Relaxed structures: P41212 TeO2(100) on R-3c Ga2O3(10-11)

2 cells of TeO2(100) on 3 of Ga2O3(10-11), with [011] along [2-31-1]; the film is strained by −1.6% and −1.6% in the plane and +2.1% along its normal. The learned potential PET-MAD placed the film on the substrate, for up to three pairs of terminations. DFT then relaxed up to 6 Å on each side of the interface, with the rest of the substrate held and the rest of the film rigid, and the same atoms of each slab alone.

The interface (54 Ga, 145 O and 32 Te atoms), relaxed in r2SCAN+rVV10:
231
Lattice="-7.4782 -4.6996 0 7.4782 -4.6996 0 0 0 51.84" pbc="T T F"
O -3.947 -4.871 6.585
O 1.039 -4.871 6.585
O 6.024 -4.871 6.585
Ga -2.439 -5.471 7.329
Ga 2.547 -5.471 7.329
Ga 0.054 -0.772 7.329
O -1.2 -6.835 7.437
O 3.785 -6.835 7.437
O 1.293 -2.135 7.437
Ga -4.686 -3.731 7.793
Ga 0.299 -3.731 7.793
Ga 5.285 -3.731 7.793
O 0.962 -8.674 8.076
O -1.531 -3.975 8.076
O 3.455 -3.975 8.076
O -3.278 -6.249 8.892
O 1.707 -6.249 8.892
O -0.786 -1.55 8.892
Ga 0.027 -7.081 8.991
Ga -2.466 -2.381 8.991
Ga 2.52 -2.381 8.991
O -1.404 -8.447 9.556
O -3.897 -3.748 9.556
O 1.088 -3.748 9.556
Ga -2.497 -5.106 10.139
Ga 2.489 -5.106 10.139
Ga -0.004 -0.406 10.139
O -0.738 -5.824 10.331
O 4.247 -5.824 10.331
O 1.755 -1.125 10.331
O 0.776 -8.077 10.798
O -1.717 -3.377 10.798
O 3.269 -3.377 10.798
Ga -4.978 -4.096 11.154
Ga 0.008 -4.096 11.154
Ga 4.993 -4.096 11.154
O -3.5 -5.457 11.674
O 1.485 -5.457 11.674
O -1.008 -0.758 11.674
Ga 0 -6.817 12.048
Ga -2.493 -2.117 12.048
Ga 2.493 -2.117 12.048
O -1.736 -7.562 12.424
O -4.229 -2.862 12.424
O 0.756 -2.862 12.424
O -5.742 -5.071 12.862
O -0.756 -5.071 12.862
O 4.229 -5.071 12.862
Ga -2.493 -5.816 13.238
Ga 2.493 -5.816 13.238
Ga 0 -1.116 13.238
O 0.98 -7.161 13.67
O -1.513 -2.461 13.67
O 3.473 -2.461 13.67
Ga -4.986 -3.806 14.103
Ga 0 -3.806 14.103
Ga 4.986 -3.806 14.103
O -3.249 -4.551 14.479
O 1.736 -4.551 14.479
O 6.722 -4.551 14.479
O -1.736 -6.76 14.918
O 3.249 -6.76 14.918
O 0.756 -2.06 14.918
Ga 0 -7.505 15.293
Ga -2.493 -2.805 15.293
Ga 2.493 -2.805 15.293
O -5.966 -4.15 15.726
O -0.98 -4.15 15.726
O 4.005 -4.15 15.726
Ga -2.493 -5.495 16.158
Ga 2.493 -5.495 16.158
Ga 0 -0.795 16.158
O -4.229 -6.24 16.534
O 0.756 -6.24 16.534
O -1.736 -1.54 16.534
O -0.756 -8.448 16.973
O -3.249 -3.749 16.973
O 1.736 -3.749 16.973
Ga -4.986 -4.494 17.348
Ga 0 -4.494 17.348
Ga 4.986 -4.494 17.348
O -1.513 -5.838 17.781
O 3.473 -5.838 17.781
O 0.98 -1.139 17.781
Ga 0 -7.183 18.213
Ga -2.493 -2.484 18.213
Ga 2.493 -2.484 18.213
O 1.736 -7.928 18.589
O -0.756 -3.229 18.589
O 4.229 -3.229 18.589
O -4.229 -5.437 19.028
O 0.756 -5.437 19.028
O 5.742 -5.437 19.028
Ga -2.494 -6.167 19.41
Ga 2.502 -6.169 19.416
Ga -0.001 -1.483 19.394
O -1 -7.523 19.797
O 1.495 -2.827 19.823
O -3.46 -2.809 19.857
Ga 4.961 -4.183 20.246
Ga -4.955 -4.156 20.256
Ga -0.041 -4.182 20.252
O -6.693 -4.935 20.613
O -1.752 -4.925 20.679
O 3.256 -4.913 20.65
O -3.278 -7.146 21.089
O 1.726 -7.146 21.091
O -0.772 -2.462 21.115
Ga -0.01 -7.917 21.347
Ga 2.475 -3.207 21.423
Ga -2.51 -3.124 21.575
O 1.031 -4.577 21.814
O 5.99 -4.535 21.821
O -3.961 -4.451 21.891
Ga 0.032 -1.208 22.336
Ga -2.528 -5.907 22.358
Ga 2.474 -5.939 22.401
O -0.788 -6.649 22.601
O 1.675 -2.039 22.717
O 4.167 -6.598 22.777
O -6.637 -4.24 23.061
O 3.232 -4.264 23.264
O -1.626 -4.202 23.296
Ga 0.104 -4.942 23.381
Ga 5.049 -4.905 23.448
Ga -4.836 -4.708 23.54
O -3.675 -6.167 23.85
O -0.999 -1.392 23.933
O 1.259 -6.301 24.024
Ga 0 -7.699 24.131
Ga 2.383 -2.946 24.326
O -1.692 -8.247 24.573
O 0.624 -3.649 24.701
Ga -1.126 -2.996 24.775
O -4.901 -3.845 25.127
Te 3.455 -6.988 25.997
Te -2.574 -6.698 26.006
O 3.208 -2.879 25.984
O -2.343 -3.295 26.096
O -1.614 -7.824 27.125
O 4.474 -5.593 27.281
O -0.412 -5.196 27.326
O 2.523 -7.398 27.531
O -3.18 -5.678 27.637
O -0.136 -0.598 27.624
Te 5.718 -4.684 28.348
Te -1.772 -4.616 28.419
Te -5.782 -4.563 28.557
Te 1.685 -4.598 28.601
O 0.383 -3.323 29.058
O 0.475 -7.93 29.158
O 3.123 -3.783 29.497
O -1.486 -6.084 29.754
O -4.298 -4.032 29.794
O -1.594 -1.704 29.77
O 1.287 -5.621 30.24
O 1.201 -0.969 30.224
Te -0.078 -6.877 30.795
Te -0.128 -2.197 30.817
Te -3.843 -2.451 30.935
Te 3.619 -2.323 31.006
O -2.405 -3.546 31.534
O 5.052 -3.482 31.474
O 2.203 -7.615 32.099
O 2.203 -2.916 32.099
O -0.537 -5.369 32.203
O -0.537 -0.669 32.203
O -3.385 -5.862 32.701
O 4.093 -5.862 32.701
Te -1.982 -4.68 33.201
Te 5.496 -4.68 33.201
Te -5.748 -4.531 33.451
Te 1.73 -4.531 33.451
O 0.358 -8.009 33.946
O 0.358 -3.309 33.946
O -4.309 -3.949 34.523
O 3.169 -3.949 34.523
O -1.556 -6.196 34.639
O -1.556 -1.497 34.639
O 1.29 -5.713 35.133
O 1.29 -1.013 35.133
Te -0.116 -6.884 35.644
Te -0.116 -2.185 35.644
Te 3.639 -7.036 35.895
Te 3.639 -2.336 35.895
O -2.473 -3.573 36.377
O 5.005 -3.573 36.377
O 2.203 -7.615 36.973
O 2.203 -2.916 36.973
O -0.537 -5.369 37.077
O -0.537 -0.669 37.077
O -3.385 -5.862 37.575
O 4.093 -5.862 37.575
Te -1.982 -4.68 38.076
Te 5.496 -4.68 38.076
Te -5.748 -4.531 38.325
Te 1.73 -4.531 38.325
O 0.358 -8.009 38.821
O 0.358 -3.309 38.821
O -4.309 -3.949 39.398
O 3.169 -3.949 39.398
O -1.556 -6.196 39.514
O -1.556 -1.497 39.514
O 1.259 -5.648 40.06
O 1.259 -0.949 40.06
Te -0.136 -6.826 40.597
Te -0.136 -2.126 40.597
Te 3.611 -7.069 40.727
Te 3.611 -2.37 40.727
O -2.465 -3.513 41.324
O 5.013 -3.513 41.324
O 2.189 -7.741 41.773
O 2.189 -3.042 41.773
O -0.651 -5.385 42.008
O -0.651 -0.685 42.008
O -3.481 -5.853 42.446
O 3.998 -5.853 42.446
Te -2.118 -4.677 43.039
Te 5.361 -4.677 43.039
Te -5.581 -4.486 43.269
Te 1.897 -4.486 43.269
O 0.52 -7.773 43.678
O 0.52 -3.073 43.678
O -4.139 -3.875 44.213
O 3.339 -3.875 44.213
O -1.629 -6.208 44.581
O -1.629 -1.508 44.581
O -6.394 -5.346 45.112
O 1.085 -5.346 45.112
Te -0.019 -6.85 45.268
Te -0.019 -2.15 45.268

The strained slab of P41212 TeO2(100) alone (64 O and 32 Te atoms), relaxed in r2SCAN+rVV10:
96
Lattice="-7.4782 -4.6996 0 7.4782 -4.6996 0 0 0 33.6" pbc="T T F"
Te 3.711 -7.039 7.327
Te 3.711 -2.339 7.327
O -2.684 -3.841 7.48
O 4.794 -3.841 7.48
O 2.114 -7.653 8.024
O 2.114 -2.954 8.025
O -0.434 -5.314 8.384
O -0.433 -0.615 8.384
O -3.228 -6.11 8.907
O 4.251 -6.11 8.906
Te -1.861 -4.712 9.33
Te 5.618 -4.711 9.33
Te -5.866 -4.493 9.559
Te 1.612 -4.493 9.559
O 0.252 -8.008 10.117
O 0.252 -3.308 10.117
O -4.434 -3.798 10.614
O 3.044 -3.798 10.614
O -1.56 -6.123 10.832
O -1.56 -1.423 10.832
O 1.236 -5.654 11.251
O 1.236 -0.954 11.251
Te -0.132 -6.83 11.838
Te -0.131 -2.13 11.838
Te 3.586 -7.017 12.007
Te 3.586 -2.318 12.007
O -2.485 -3.495 12.508
O 4.993 -3.495 12.508
O 2.173 -7.571 13.134
O 2.173 -2.872 13.134
O -0.568 -5.324 13.238
O -0.568 -0.625 13.238
O -3.416 -5.818 13.736
O 4.063 -5.818 13.736
Te -2.013 -4.636 14.236
Te 5.466 -4.636 14.236
Te -5.779 -4.487 14.486
Te 1.699 -4.487 14.486
O 0.327 -7.965 14.981
O 0.327 -3.265 14.981
O -4.34 -3.904 15.559
O 3.138 -3.904 15.559
O -1.587 -6.152 15.674
O -1.587 -1.453 15.674
O 1.259 -5.668 16.169
O 1.259 -0.969 16.169
Te -0.147 -6.84 16.68
Te -0.147 -2.141 16.68
Te 3.609 -6.991 16.93
Te 3.609 -2.292 16.93
O -2.504 -3.528 17.413
O 4.974 -3.528 17.413
O 2.173 -7.571 18.009
O 2.173 -2.872 18.009
O -0.568 -5.324 18.113
O -0.568 -0.625 18.113
O -3.416 -5.818 18.61
O 4.063 -5.818 18.61
Te -2.013 -4.636 19.111
Te 5.466 -4.636 19.111
Te -5.779 -4.487 19.36
Te 1.699 -4.487 19.36
O 0.327 -7.965 19.856
O 0.327 -3.265 19.856
O -4.34 -3.904 20.433
O 3.138 -3.904 20.433
O -1.587 -6.152 20.549
O -1.587 -1.453 20.549
O 1.229 -5.604 21.095
O 1.228 -0.905 21.095
Te -0.166 -6.781 21.633
Te -0.166 -2.082 21.633
Te 3.58 -7.025 21.762
Te 3.58 -2.326 21.762
O -2.496 -3.469 22.359
O 4.982 -3.469 22.359
O 2.158 -7.697 22.809
O 2.158 -2.997 22.809
O -0.681 -5.34 23.043
O -0.681 -0.641 23.043
O -3.511 -5.808 23.481
O 3.967 -5.808 23.481
Te -2.148 -4.633 24.075
Te 5.33 -4.633 24.075
Te -5.612 -4.441 24.305
Te 1.867 -4.441 24.305
O 0.489 -7.728 24.714
O 0.489 -3.029 24.714
O -4.17 -3.83 25.248
O 3.308 -3.83 25.248
O -1.66 -6.164 25.617
O -1.66 -1.464 25.617
O -6.424 -5.302 26.148
O 1.054 -5.302 26.148
Te -0.05 -6.806 26.303
Te -0.05 -2.106 26.303
